Relaxed structures: Pm-3m HoTl(100) on Cmcm ZrSi2(010)

1 cell of HoTl(100) on 1 of ZrSi2(010), with [001] along [001]; the film is strained by −1.3% and −1.8% in the plane and +3.5% along its normal. The learned potential PET-MAD placed the film on the substrate, for up to three pairs of terminations. DFT then relaxed up to 6 Å on each side of the interface, with the rest of the substrate held and the rest of the film rigid, and the same atoms of each slab alone.

The interface (4 Ho, 8 Si, 4 Tl and 4 Zr atoms), relaxed in r2SCAN+rVV10:
20
Lattice="3.6636 0 0 0 3.682 0 0 0 43.2" pbc="T T F"
Zr 2.744 3.681 7.401
Si 0.914 1.838 7.739
Si 2.747 1.84 9.426
Zr 0.915 3.68 10.333
Si 2.748 0 12.447
Si 0.916 1.841 12.445
Zr 2.748 1.841 14.583
Si 0.916 0 15.378
Si 2.748 0 16.914
Zr 0.916 1.841 17.678
Si 0.917 0 19.866
Si 2.749 1.841 19.88
Ho 2.749 0 22.12
Tl 0.919 1.841 24.125
Ho 2.753 0.001 26.168
Tl 0.922 1.845 28.232
Ho 2.753 0.004 30.164
Tl 0.927 1.849 32.157
Ho 2.754 0.004 34.062
Tl 0.922 1.842 35.852

The strained slab of Pm-3m HoTl(100) alone (4 Ho and 4 Tl atoms), relaxed in r2SCAN+rVV10:
8
Lattice="3.6636 0 0 0 3.682 0 0 0 26.88" pbc="T T F"
Ho 2.757 0.006 6.819
Tl 0.926 1.847 8.586
Ho 2.757 0.006 10.609
Tl 0.926 1.847 12.574
Ho 2.758 0.006 14.506
Tl 0.932 1.852 16.499
Ho 2.759 0.007 18.404
Tl 0.927 1.844 20.194

The interface (4 Ho, 8 Si, 4 Tl and 4 Zr atoms), relaxed in r2SCAN+rVV10:
20
Lattice="3.6636 0 0 0 3.682 0 0 0 43.2" pbc="T T F"
Si 2.749 0.001 7.459
Si 0.911 1.836 7.457
Zr 2.746 1.838 9.632
Si 0.915 3.68 10.374
Si 2.748 0 11.932
Zr 0.916 1.841 12.727
Si 0.916 0 14.863
Si 2.748 1.841 14.865
Zr 2.748 0 16.995
Si 0.917 1.841 17.856
Si 2.748 1.841 19.402
Zr 0.917 0.001 20.037
Ho 2.75 1.842 22.23
Tl 0.921 0.002 24.174
Ho 2.75 1.843 26.168
Tl 0.921 0.004 28.214
Ho 2.753 1.845 30.146
Tl 0.927 0.009 32.139
Ho 2.754 1.845 34.044
Tl 0.922 0.001 35.834

The interface (4 Ho, 8 Si, 4 Tl and 4 Zr atoms), relaxed in r2SCAN+rVV10:
20
Lattice="3.6636 0 0 0 3.682 0 0 0 43.2" pbc="T T F"
Si 2.745 1.839 7.14
Zr 0.913 3.681 7.729
Si 2.746 0.001 9.846
Si 0.916 1.842 9.843
Zr 2.748 1.841 11.994
Si 0.916 0 12.789
Si 2.748 0 14.33
Zr 0.916 1.841 15.125
Si 0.882 0 17.285
Si 2.724 1.84 17.294
Zr 2.665 3.682 19.401
Si 1.066 1.82 20.755
Ho 3.232 3.63 22.405
Tl 1.337 1.793 24.436
Ho 3.147 3.631 26.36
Tl 1.317 1.786 28.364
Ho 3.149 3.627 30.295
Tl 1.323 1.79 32.288
Ho 3.15 3.627 34.193
Tl 1.318 1.782 35.984
